Relaxed structures: R-3m Bi(01-12) on Imm2 Cu2SnTe3(010)

6 cells of Bi(01-12) on 5 of Cu2SnTe3(010), with [4-3-11] along [201]; the film is strained by +3.7% and −2.6% in the plane and +0.0% along its normal. The learned potential PET-MAD placed the film on the substrate, for up to three pairs of terminations. DFT then relaxed up to 6 Å on each side of the interface, with the rest of the substrate held and the rest of the film rigid, and the same atoms of each slab alone.

The interface (Bi48Cu20Sn10Te30), relaxed in r2SCAN+rVV10:
108
Lattice="-8.6988 6.0386 0 -4.3494 -12.0772 0 0 0 38.4" pbc="T T F"
Te -6.535 -7.552 7.2
Te -10.884 -1.514 7.2
Te -6.535 -1.514 7.2
Te -2.185 -1.514 7.2
Te -6.535 4.525 7.2
Cu -8.708 -6.494 7.908
Cu -4.359 -6.494 7.908
Cu -8.708 -0.455 7.908
Cu -4.359 -0.455 7.908
Cu -8.708 5.583 7.908
Te -4.356 -10.711 9.648
Sn -6.532 -8.874 9.603
Te -8.706 -4.673 9.648
Te -4.356 -4.673 9.648
Sn -10.881 -2.836 9.603
Sn -6.532 -2.836 9.603
Sn -2.182 -2.836 9.603
Te -8.706 1.366 9.648
Te -4.356 1.366 9.648
Sn -6.532 3.203 9.603
Cu -4.349 -12.073 11.835
Cu -8.698 -6.034 11.835
Cu -4.349 -6.034 11.835
Cu -8.698 0.004 11.835
Cu -4.349 0.004 11.835
Te -10.873 -7.374 11.955
Te -6.524 -7.374 11.955
Te -10.873 -1.336 11.955
Te -6.524 -1.336 11.955
Te -2.175 -1.336 11.955
Te -4.351 -10.392 13.747
Te -8.697 -4.334 13.736
Te -8.711 1.693 13.75
Te -4.352 1.684 13.747
Te -4.343 -4.341 13.761
Cu -6.528 -9.075 13.865
Cu -10.88 -3.022 13.883
Cu -6.519 -3.013 13.895
Cu -2.176 -2.998 13.918
Cu -6.531 3.003 13.869
Te -6.512 -7.696 16.036
Te -6.518 4.37 16.048
Sn -4.342 -11.893 16.095
Sn -8.695 -5.849 16.069
Sn -4.344 -5.849 16.102
Te -10.863 -1.665 16.074
Te -6.524 -1.652 16.087
Sn -8.703 0.206 16.103
Sn -4.318 0.173 16.096
Te -2.149 -1.696 16.151
Cu -6.487 -9.35 17.908
Cu -10.83 -3.386 17.897
Cu -6.545 -3.381 17.902
Cu -6.499 2.671 17.888
Cu -2.155 -3.289 18.143
Te -4.33 -10.486 18.521
Te -8.691 -4.543 18.542
Te -4.358 -4.467 18.524
Te -8.656 1.569 18.549
Te -4.308 1.609 18.507
Bi -2.429 -2.522 21.339
Bi -5.283 -1.485 21.417
Bi -7.444 -7.52 21.463
Bi -4.606 -8.531 21.565
Bi -11.131 -6.486 21.552
Bi -3.078 -5.559 21.639
Bi -8.913 -0.47 21.594
Bi -0.951 0.499 21.649
Bi -6.769 -4.502 21.675
Bi -9.615 -3.473 21.664
Bi -4.602 1.516 21.734
Bi -7.433 2.574 21.651
Bi -2.038 -2.502 24.52
Bi -5.627 -1.471 24.528
Bi -7.829 -7.509 24.571
Bi -10.705 -6.532 24.617
Bi -4.194 -8.546 24.69
Bi -3.464 -5.509 24.717
Bi -6.324 -4.498 24.73
Bi -10.039 -3.506 24.741
Bi -8.504 -0.504 24.677
Bi -1.309 0.523 24.726
Bi -7.884 2.529 24.711
Bi -4.162 1.547 24.814
Bi -4.361 -8.603 28.115
Bi -7.239 -7.576 28.082
Bi -10.885 -6.591 28.115
Bi -2.889 -5.563 28.082
Bi -6.536 -4.578 28.115
Bi -9.413 -3.55 28.082
Bi -2.186 -2.565 28.115
Bi -5.064 -1.537 28.082
Bi -8.71 -0.552 28.115
Bi -0.715 0.476 28.082
Bi -4.361 1.461 28.115
Bi -7.239 2.489 28.082
Bi -7.59 -7.59 31.131
Bi -3.241 -5.577 31.131
Bi -9.765 -3.564 31.131
Bi -5.415 -1.551 31.131
Bi -1.066 0.462 31.131
Bi -7.59 2.475 31.131
Bi -3.898 -8.585 31.186
Bi -10.422 -6.572 31.186
Bi -6.072 -4.56 31.186
Bi -1.723 -2.547 31.186
Bi -8.247 -0.534 31.186
Bi -3.898 1.479 31.186

The strained slab of R-3m Bi(01-12) alone (Bi48), relaxed in r2SCAN+rVV10:
48
Lattice="-8.6988 6.0386 0 -4.3494 -12.0772 0 0 0 23.04" pbc="T T F"
Bi -7.228 -7.574 6.723
Bi -2.879 -5.561 6.723
Bi -9.402 -3.548 6.723
Bi -5.053 -1.535 6.722
Bi -0.704 0.477 6.723
Bi -7.228 2.49 6.723
Bi -4.402 -8.577 6.779
Bi -10.926 -6.564 6.779
Bi -6.576 -4.551 6.779
Bi -2.227 -2.539 6.779
Bi -8.751 -0.525 6.779
Bi -4.402 1.487 6.779
Bi -7.634 -7.567 9.803
Bi -3.284 -5.556 9.803
Bi -9.808 -3.542 9.803
Bi -5.459 -1.529 9.803
Bi -1.11 0.483 9.803
Bi -7.634 2.497 9.803
Bi -3.97 -8.583 9.858
Bi -10.494 -6.569 9.858
Bi -6.145 -4.557 9.858
Bi -1.796 -2.545 9.858
Bi -8.319 -0.531 9.858
Bi -3.97 1.482 9.858
Bi -5.016 -11.603 13.223
Bi -7.191 -7.577 13.223
Bi -2.841 -5.564 13.223
Bi -9.365 -3.551 13.223
Bi -5.016 -1.538 13.223
Bi -7.191 2.487 13.223
Bi -4.313 -8.605 13.255
Bi -10.837 -6.592 13.255
Bi -6.487 -4.579 13.255
Bi -2.138 -2.566 13.255
Bi -8.662 -0.553 13.255
Bi -4.313 1.46 13.255
Bi -3.849 -8.587 16.327
Bi -7.542 -7.591 16.271
Bi -10.373 -6.574 16.327
Bi -3.192 -5.578 16.271
Bi -6.024 -4.561 16.327
Bi -9.717 -3.565 16.271
Bi -1.675 -2.548 16.327
Bi -5.367 -1.552 16.271
Bi -8.199 -0.535 16.327
Bi -1.018 0.46 16.271
Bi -3.849 1.478 16.327
Bi -7.542 2.473 16.271
